Relaxed structures from a DFT study of a free-standing 1.08 nm diameter [100] nanowire of CoSi (P213); 38 atoms per repeat

They can include metastable forms, forms that only their symmetry keeps from distorting, and reference structures, such as a clean host or a free molecule. Many lattices were held, and may come from another functional.

A wire (19 Co and 19 Si atoms), relaxed in PBEsol:
38
Lattice="4.3833 0 0 0 21.7 0 0 -10.85 18.7928" pbc="T F F"
Si 1.534 3.296 4.793
Co 0.69 5.463 4.773
Si 1.555 7.588 4.784
Si 2.896 5.534 5.274
Co 3.729 3.362 5.535
Co 3.74 7.626 5.516
Si 0.584 1.966 6.838
Co 1.569 4.27 6.828
Co 1.595 8.531 6.847
Si 0.7 6.403 6.851
Si 3.756 8.713 7.506
Co 2.75 2.112 7.647
Si 3.697 4.191 7.626
Co 2.871 6.416 7.689
Co 0.555 1.268 8.984
Si 1.475 3.356 8.998
Co 0.65 5.518 8.957
Si 1.526 7.737 8.984
Co 0.578 9.735 9.088
Si 2.749 1.216 9.749
Si 2.798 9.899 9.721
Si 2.881 5.549 9.778
Co 3.726 3.365 9.856
Co 3.756 7.651 9.871
Co 1.56 4.239 11.092
Co 1.531 8.559 11.144
Si 0.685 1.926 11.212
Si 0.694 6.376 11.188
Co 2.848 2.116 11.893
Si 3.728 4.195 11.959
Co 2.832 6.38 11.959
Si 3.703 8.586 11.98
Co 0.738 5.496 13.276
Si 1.561 3.297 13.397
Si 1.506 7.745 13.374
Co 3.753 3.397 14.015
Co 3.718 7.597 13.995
Si 2.933 5.478 14.088

A wire (19 Co and 19 Si atoms), relaxed in r2SCAN:
38
Lattice="4.3833 0 0 0 21.7 0 0 -10.85 18.7928" pbc="T F F"
Si 1.534 3.305 4.786
Co 0.68 5.461 4.775
Si 1.556 7.579 4.787
Si 2.883 5.533 5.258
Co 3.727 3.36 5.536
Co 3.741 7.622 5.514
Si 0.582 1.971 6.841
Co 1.565 4.27 6.824
Co 1.593 8.532 6.842
Si 0.696 6.407 6.851
Si 3.754 8.712 7.507
Si 3.695 4.192 7.63
Co 2.744 2.119 7.652
Co 2.867 6.414 7.688
Co 0.542 1.267 8.988
Si 1.469 3.354 9.001
Co 0.651 5.518 8.954
Si 1.534 7.744 8.978
Co 0.573 9.74 9.087
Si 2.796 9.897 9.722
Si 2.736 1.221 9.752
Si 2.881 5.55 9.777
Co 3.722 3.365 9.86
Co 3.766 7.653 9.867
Co 1.569 4.241 11.095
Co 1.542 8.554 11.143
Si 0.689 1.934 11.213
Si 0.699 6.377 11.181
Co 2.853 2.115 11.896
Si 3.732 4.193 11.964
Co 2.837 6.381 11.961
Si 3.715 8.58 11.98
Co 0.738 5.495 13.266
Si 1.577 3.302 13.408
Si 1.502 7.739 13.375
Co 3.768 3.396 14.021
Co 3.71 7.591 13.997
Si 2.935 5.469 14.086

A wire (19 Co and 19 Si atoms, net moment 8.8 μB), relaxed in r2SCAN:
38
Lattice="4.3833 0 0 0 21.7 0 0 -10.85 18.7928" pbc="T F F"
Co 0.653 5.446 4.728
Si 1.533 7.574 4.743
Si 1.526 3.303 4.752
Si 2.856 5.511 5.239
Co 3.721 3.347 5.522
Co 3.715 7.617 5.539
Si 0.596 1.978 6.82
Co 1.568 4.267 6.82
Si 0.685 6.392 6.826
Co 1.583 8.539 6.812
Si 3.731 8.728 7.535
Si 3.701 4.182 7.605
Co 2.751 2.106 7.673
Co 2.841 6.427 7.692
Co 0.637 5.513 8.934
Co 0.551 1.239 8.972
Si 1.494 3.354 8.998
Si 1.552 7.775 8.98
Co 0.595 9.8 9.107
Si 2.797 9.948 9.693
Si 2.748 1.204 9.777
Co 3.757 3.361 9.846
Si 2.887 5.563 9.789
Co 3.786 7.65 9.868
Co 1.57 4.261 11.078
Co 1.592 8.55 11.123
Si 0.702 6.401 11.206
Si 0.66 1.904 11.266
Co 2.833 2.111 11.906
Si 3.738 4.183 11.953
Co 2.834 6.381 11.985
Si 3.742 8.592 11.999
Co 0.71 5.469 13.268
Si 1.589 3.309 13.423
Si 1.5 7.775 13.404
Co 3.793 3.348 14.03
Co 3.709 7.587 14.029
Si 2.918 5.454 14.122
